Relaxed structures from a DFT study of interstitial H near the interface of monoclinic HfO2(001) on amorphous SiO2

They can include metastable forms and reference structures, such as a clean host or a free molecule. Learned potentials proposed many of the starting structures, and made any amorphous part.

A periodic cell (HHf100O356Si78, charge -1), relaxed in HSE06:
535
Lattice="11.5873 11.5557 0 -11.3424 11.5557 0 0 0 26.6217" pbc="T T T"
O -0.966 1.828 0.11
O 0.525 4.08 0.057
O 2.874 8.645 0.081
O -3.524 8.839 0.106
O 7.942 8.84 0.105
O -8.009 11.328 0.096
O 3.45 11.326 0.081
O -0.844 13.389 0.106
O 0.648 15.64 0.053
O 2.999 20.205 0.093
O 1.176 6.734 0.213
O 1.301 18.295 0.212
O -5.183 15.713 0.314
O 6.283 15.713 0.308
O -1.829 5.299 0.525
O 0.586 9.307 0.508
O -8.562 13.858 0.514
O 2.9 13.857 0.51
O -1.708 16.855 0.525
O 0.71 20.868 0.515
O -3.885 11.819 0.619
O 7.574 11.821 0.613
O 5.456 7.032 0.739
Hf -5.774 11.412 0.687
Hf 5.683 11.412 0.688
O -6.013 7.026 0.758
Hf 3.551 6.79 0.95
Hf -1.468 9.018 0.977
Hf 3.666 18.345 0.954
Hf -1.344 20.574 0.979
Hf 0.783 2.234 1.229
Hf 0.906 13.792 1.224
Hf -3.706 4.49 1.253
Hf -3.583 16.045 1.257
Hf -2.219 12.35 1.412
Hf 9.24 12.346 1.408
Hf -6.613 14.755 1.399
Hf 4.85 14.757 1.393
Hf 2.402 10.103 1.545
Hf 0.129 5.587 1.592
Hf -9.057 10.103 1.559
Hf 0.251 17.146 1.59
Hf -4.645 7.996 1.681
Hf 6.823 7.99 1.676
O 3.624 4.912 1.764
O -10.145 11.875 1.781
O 1.313 11.873 1.771
O -3.028 14.244 1.818
O 8.436 14.245 1.814
O 3.738 16.464 1.754
O -5.609 9.738 1.889
O 5.867 9.736 1.887
O -0.837 7.355 2.004
O -0.713 18.912 2.007
O -1.338 10.693 2.397
O 10.126 10.693 2.396
O -5.871 13.007 2.363
O 5.592 13.009 2.355
O 0.91 3.777 2.546
O -3.722 6.171 2.462
O 1.031 15.336 2.542
O -3.599 17.726 2.464
O -8.179 8.361 2.567
O 3.281 8.361 2.553
O -0.643 1.747 2.74
O -2.848 8.671 2.72
O 8.617 8.667 2.72
O -0.521 13.305 2.738
O 1.675 6.27 2.825
O -7.607 10.966 2.787
O 3.863 10.969 2.757
O -5.037 15.575 2.831
O 6.427 15.576 2.825
O 1.8 17.83 2.82
O -1.14 5.117 3.228
O -7.796 14.414 3.228
O 3.671 14.418 3.223
O -1.016 16.676 3.228
O 1.251 9.744 3.266
O -3.198 12.117 3.284
O 8.257 12.111 3.275
O 1.372 21.298 3.271
O -5.575 7.587 3.491
O 5.874 7.576 3.474
Hf 2.623 4.624 3.704
Hf -1.971 6.972 3.714
Hf 4.834 9.352 3.735
Hf -11.127 11.561 3.659
Hf 0.338 11.561 3.655
Hf -4.194 13.851 3.697
Hf 7.271 13.85 3.691
Hf 2.744 16.18 3.698
Hf -1.847 18.529 3.72
Hf -6.626 9.355 3.752
Hf -7.371 12.615 4.038
Hf 4.093 12.612 4.023
Hf 1.767 7.935 4.131
Hf -2.798 10.304 4.104
Hf 8.665 10.302 4.102
Hf 1.891 19.491 4.137
Hf -0.603 3.355 4.163
Hf -5.146 5.693 4.18
Hf -0.483 14.913 4.162
Hf -5.025 17.252 4.183
O -9.403 12.348 4.412
O 2.058 12.357 4.394
O -2.605 3.036 4.508
O 4.325 5.386 4.487
O -4.809 10.035 4.461
O 6.656 10.007 4.465
O -2.485 14.598 4.511
O 4.446 16.955 4.472
O -0.24 7.558 4.565
O -0.115 19.117 4.569
O -0.919 10.562 5.043
O 10.544 10.56 5.039
O -5.478 12.88 5.037
O 5.984 12.878 5.022
O 1.311 3.642 5.103
O -3.244 5.937 5.116
O 3.64 8.259 5.141
O 1.431 15.201 5.097
O -3.124 17.493 5.117
O -7.82 8.26 5.157
O -0.306 1.47 5.336
O 4.375 10.732 5.315
O -0.187 13.029 5.334
O 2.072 6.081 5.414
O -2.508 8.391 5.372
O -7.082 10.729 5.351
O -4.733 15.342 5.391
O 6.735 15.341 5.381
O 2.193 17.638 5.41
O -2.383 19.947 5.377
O 1.36 8.968 5.912
O -3.183 11.306 5.923
O 8.278 11.313 5.906
O -7.744 13.608 5.904
O 3.719 13.601 5.893
O 1.488 20.529 5.92
O -0.963 4.386 5.955
O -5.505 6.601 6.045
O 5.957 6.62 6.039
O -0.842 15.944 5.955
Hf 1.596 1.74 6.292
Hf -0.609 8.621 6.347
Hf -5.18 10.968 6.301
Hf 6.278 10.965 6.288
Hf 1.719 13.299 6.282
Hf -2.978 4.052 6.351
Hf 3.932 6.365 6.383
Hf -2.858 15.619 6.354
Hf 4.053 17.921 6.375
Hf -0.488 20.178 6.355
Hf 3.11 9.665 6.732
Hf -1.437 11.98 6.717
Hf 10.022 11.973 6.711
Hf -6.023 14.318 6.728
Hf 5.438 14.315 6.715
Hf 0.78 5.066 6.796
Hf -3.761 7.352 6.795
Hf -8.356 9.66 6.751
Hf 0.899 16.623 6.794
Hf -3.644 18.917 6.81
O -9.324 11.448 7.042
O 2.118 11.445 7.013
O -4.742 9.131 7.103
O 6.755 9.155 7.147
O -2.371 13.796 7.135
O 9.099 13.791 7.132
O 4.491 16.1 7.124
O 4.379 4.545 7.152
O -0.142 6.859 7.239
O -0.019 18.415 7.24
O -0.592 10.279 7.641
O 6.331 12.611 7.638
O -0.458 21.841 7.631
O 1.653 3.352 7.713
O 3.998 7.974 7.737
O -5.134 12.61 7.66
O 1.779 14.909 7.704
O -2.891 5.655 7.765
O -7.456 7.962 7.764
O -2.769 17.219 7.766
O 0.103 1.286 7.946
O -6.675 10.521 7.933
O 4.784 10.529 7.867
O 0.222 12.85 7.946
O 2.452 5.909 8.039
O -2.106 8.191 8.035
O -4.314 15.186 7.996
O 7.15 15.179 7.988
O 2.578 17.475 8.033
O -1.982 19.746 8.045
O 2.012 9.319 8.497
O -2.516 11.638 8.519
O 8.922 11.616 8.499
O -7.059 13.993 8.542
O 4.417 14.015 8.524
O 2.136 20.856 8.508
O -0.311 4.702 8.613
O -0.179 16.257 8.613
O -4.788 7.04 8.675
O 6.653 7.032 8.667
Hf -5.788 8.81 8.943
Hf -10.386 11.107 8.875
Hf 1.093 11.124 8.873
Hf -3.428 13.431 8.909
Hf 8.024 13.422 8.907
Hf 3.331 4.217 8.99
Hf 5.657 8.824 8.961
Hf 3.455 15.763 8.969
Hf -1.233 6.509 9.074
Hf -1.102 18.065 9.079
Hf 4.832 12.145 9.268
Hf -6.643 12.156 9.291
Hf 0.153 2.888 9.374
Hf -4.355 5.203 9.434
Hf 2.476 7.57 9.448
Hf -2.077 9.832 9.365
Hf 9.343 9.837 9.384
Hf 0.292 14.445 9.38
Hf -4.236 16.776 9.441
Hf 2.623 19.106 9.455
O 2.81 11.887 9.61
O -4.067 9.538 9.734
O -8.639 11.812 9.663
O 7.387 9.434 9.834
O 5.228 16.467 9.843
O -1.832 2.423 9.868
O 0.522 7.08 9.93
O -1.7 13.986 9.874
O -6.233 16.452 9.87
O 0.673 18.639 9.924
O -0.197 10.135 10.198
O 6.714 12.416 10.229
O -0.101 21.674 10.183
O 2.014 3.17 10.302
O 4.385 7.699 10.316
O -4.755 12.402 10.258
O 2.145 14.756 10.297
O -2.492 5.371 10.391
O -7.027 7.746 10.387
O 5.045 10.331 10.379
O -2.368 16.897 10.372
O 0.459 0.977 10.544
O -6.32 10.232 10.515
O -4.007 14.847 10.532
O 7.462 14.855 10.531
O 2.84 5.579 10.649
O 0.591 12.548 10.56
O 2.975 17.161 10.637
O -1.763 7.916 10.733
O -1.614 19.413 10.742
O 4.443 13.189 11.048
O 2.138 8.779 11.114
O 8.956 10.945 11.121
O -2.485 10.95 11.142
O -7.028 13.179 11.067
O 2.241 20.377 11.109
O -0.221 3.854 11.248
O -0.085 15.429 11.252
O -4.734 6.129 11.504
Hf 2.474 12.73 11.527
Hf -9.031 12.756 11.528
O -4.603 17.729 11.531
Hf -2.258 3.608 11.588
Hf 4.727 5.946 11.632
Hf -4.395 10.462 11.606
Hf -2.122 15.184 11.578
Hf 4.852 17.471 11.618
Hf 0.151 8.238 11.711
Hf 7.052 10.283 11.734
Hf 0.248 19.78 11.716
H 5.854 8.727 11.803
Hf -0.693 11.526 11.84
Hf 10.737 11.51 11.817
Hf 6.257 13.71 11.781
Hf -5.217 13.761 11.797
Hf 3.993 9.409 11.87
Hf -7.604 9.458 11.897
Hf 1.546 4.576 12.027
Hf 1.686 16.136 12.017
O -8.442 11.13 12.334
O 3.053 11.095 12.279
Hf -3.041 7.036 12.382
O -3.936 8.763 12.383
O -6.321 15.434 12.488
O 5.156 15.426 12.459
Hf -2.89 18.598 12.475
O 1.449 6.821 12.584
O 1.601 18.403 12.576
O 7.995 8.894 12.677
O -0.432 9.821 12.703
O -0.28 21.382 12.696
O 2.542 2.879 12.841
O -1.699 13.193 12.805
O 9.758 13.184 12.797
O 2.68 14.448 12.833
O -4.138 12.231 12.881
O 7.32 12.191 12.887
O 3.995 7.621 12.983
O -7.449 7.692 12.993
O -3.718 14.628 13.037
O 7.739 14.596 13.032
O -2.135 4.941 13.078
O -6.01 10.521 13.088
O 5.427 10.544 13.137
O -1.957 16.486 13.091
O -0.98 7.056 13.184
O -10.658 12.188 13.152
O 0.828 12.194 13.171
O -0.827 18.61 13.235
O 3.262 5.327 13.299
O 3.431 16.923 13.272
Si -7.354 14.705 13.537
Si 4.131 14.71 13.521
O 0.448 4.738 13.65
Si 2.705 6.83 13.595
O -6.55 13.188 13.589
O 4.915 13.197 13.584
Si 8.365 13.226 13.636
Si -3.089 13.261 13.642
Si 2.856 18.414 13.588
O 0.627 16.305 13.665
Si -0.889 5.56 13.93
Si -0.722 17.102 13.958
Si -6.314 11.64 14.22
O 1.602 9.823 14.282
Si 5.125 11.667 14.251
O 1.738 21.348 14.266
O -3.399 6.919 14.366
Si -10.659 11.238 14.449
O -3.279 18.38 14.435
Si 0.806 11.267 14.481
O -0.712 10.992 15.042
O 10.768 10.953 15.043
O 4.046 15.086 15.048
O 2.301 7.393 15.063
O -7.566 11.118 15.052
O 3.862 11.173 15.081
O -7.453 15.053 15.069
O 2.453 18.939 15.068
O -3.149 13.241 15.267
O 8.319 13.22 15.264
O -5.22 11.82 15.386
O 6.219 11.836 15.415
O -1.07 5.353 15.533
Si 1.627 8.791 15.537
Si 1.772 20.336 15.54
O 8.998 9.009 15.625
O -2.496 9.075 15.584
O -0.91 16.886 15.558
O -9.88 11.919 15.725
Si -3.242 7.633 15.78
O 1.557 11.932 15.779
Si -3.11 19.138 15.825
O 0.085 8.646 15.982
Si -1.112 9.755 16.017
O 0.239 20.181 16
Si -0.969 21.277 16.028
Si -4.456 12.95 16.23
Si 7.017 12.956 16.238
Si -8.578 11.133 16.288
Si 2.862 11.136 16.325
O -4.698 7.84 16.43
O 6.778 7.826 16.461
O -5.339 14.306 16.451
O 6.146 14.321 16.454
Si -6.736 15.142 16.495
Si 4.741 15.144 16.487
O -8.956 9.587 16.663
O 2.489 9.582 16.671
O 4.769 5.165 16.779
O 4.894 16.718 16.793
O -2.448 6.849 16.987
O -2.332 18.341 17.033
Si -1.218 5.812 17.069
Si -1.08 17.332 17.097
O -1.229 10.322 17.509
O 10.256 10.312 17.512
O -7.805 14.537 17.532
O 3.665 14.51 17.5
O 0.146 6.53 17.563
O -7.955 11.891 17.558
O 3.484 11.866 17.611
O 0.265 18.076 17.597
O -6.891 7.709 17.676
O 4.571 7.715 17.672
O -4.137 12.334 17.69
O 7.34 12.34 17.698
Si -5.379 8.312 17.796
Si 6.081 8.319 17.808
Si 4.198 6.154 17.932
O -5.133 9.896 17.881
O 6.324 9.905 17.877
Si 4.321 17.706 17.943
O 2.62 5.996 18.127
O 2.743 17.544 18.142
O -1.447 4.649 18.22
O -1.295 16.16 18.239
Si -8.272 13.254 18.374
Si 3.195 13.259 18.387
O 1.499 1.73 18.706
Si -4.425 11.088 18.712
Si 7.043 11.089 18.71
O 1.626 13.322 18.731
Si 1.194 6.354 18.768
Si 1.321 17.903 18.794
Si -1.393 10.597 19.073
Si 10.073 10.584 19.074
O -4.809 7.693 19.196
O 6.64 7.712 19.217
O 4.973 5.666 19.261
O 5.094 17.219 19.273
O -2.988 10.711 19.377
O 8.477 10.693 19.369
O -0.582 11.938 19.439
O 10.872 11.929 19.449
O 1.307 7.707 19.623
O 1.444 19.261 19.64
Si -0.755 4.368 19.69
O 0.654 5.167 19.721
O -7.373 13.275 19.698
O 4.106 13.297 19.703
Si -0.62 15.913 19.721
O 0.787 16.717 19.754
Si 0.389 1.467 19.858
O -0.714 9.399 19.931
O -5.508 11.394 19.869
O 5.964 11.402 19.868
Si 0.519 13.025 19.876
O -0.591 20.943 19.936
O -0.449 2.826 20.018
Si -5.325 6.434 20.064
Si 6.132 6.438 20.067
O -0.321 14.377 20.076
O -4.088 5.449 20.326
O -3.971 17.012 20.328
Si 0.726 8.911 20.497
O -9.638 10.113 20.46
O 1.834 10.104 20.457
Si 0.851 20.467 20.504
Si -6.52 12.34 20.687
Si 4.952 12.346 20.686
O -1.674 4.865 20.928
O -1.555 16.429 20.938
O -10.148 12.546 21.203
O 1.322 12.53 21.213
O -5.998 6.83 21.492
O 5.451 6.825 21.493
O 3.818 11.532 21.547
O -5.511 13.275 21.517
O 5.96 13.274 21.525
Si -3.139 5.015 21.556
Si -9.26 11.227 21.587
Si 2.217 11.214 21.587
O -7.655 11.535 21.556
Si -3.024 16.574 21.558
O 0.549 8.47 22.049
O -6.121 15.754 21.996
O 5.35 15.757 21.993
O -3.598 15.153 22.15
O 0.677 20.027 22.057
O 7.873 15.152 22.153
Si -5.098 14.559 22.378
Si 6.372 14.562 22.381
Si 5.026 5.701 22.575
Si 5.156 17.261 22.572
O -3.173 6.195 22.687
O -3.059 17.752 22.691
O -9.744 10.6 23.022
O 1.739 10.581 23.021
O 3.533 5.824 23.11
O 3.663 17.386 23.108
Si 0.752 9.32 23.408
Si 0.871 20.884 23.412
O -5.463 5.841 23.858
O -0.678 9.818 23.944
O -5.284 14.03 23.906
O 6.182 14.039 23.909
O -5.347 17.397 23.861
O -0.565 21.366 23.946
Si -4.07 6.612 23.989
Si -3.955 18.169 23.993
O -4.35 8.173 24.252
O 7.109 8.175 24.254
O 10.259 12.249 24.334
O -1.209 12.254 24.333
O -0.233 2.977 24.423
O 1.704 4.662 24.364
O -0.107 14.537 24.419
O 1.826 16.234 24.362
O -3.176 10.405 24.491
O 8.282 10.408 24.492
Si 3.21 5.168 24.564
O 1.328 8.39 24.594
O -7.81 12.987 24.593
O 3.652 12.995 24.586
Si 3.334 16.734 24.563
O 1.457 19.964 24.601
O -0.755 5.494 24.76
Si -1.651 10.761 24.8
Si 9.808 10.759 24.801
O -0.637 17.051 24.759
Si -6.535 13.987 24.906
Si 4.927 13.993 24.904
O -7.202 15.444 24.928
O 4.259 15.45 24.929
Si 0.327 4.349 25.071
Si 0.451 15.911 25.068
Si -0.369 1.604 25.214
Si -0.248 13.165 25.21
O -3.314 6.031 25.3
Si -4.187 9.417 25.296
Si 7.273 9.418 25.297
O -3.196 17.59 25.303
O 3.437 6.212 25.713
O -5.513 10.206 25.715
O 5.946 10.204 25.717
O -10.209 12.627 25.675
O 1.254 12.629 25.667
O 3.565 17.779 25.711
Si -1.777 6.212 25.778
Si -1.658 17.769 25.778
O -1.32 7.717 26.008
Si -8.575 12.653 25.987
Si 2.888 12.655 25.978
O -1.197 19.272 26.011
Si 1.376 8.211 26.194
Si 1.501 19.775 26.199
O -1.489 10.758 26.415
O 9.972 10.757 26.416
O -6.132 13.39 26.375
O 5.327 13.391 26.372
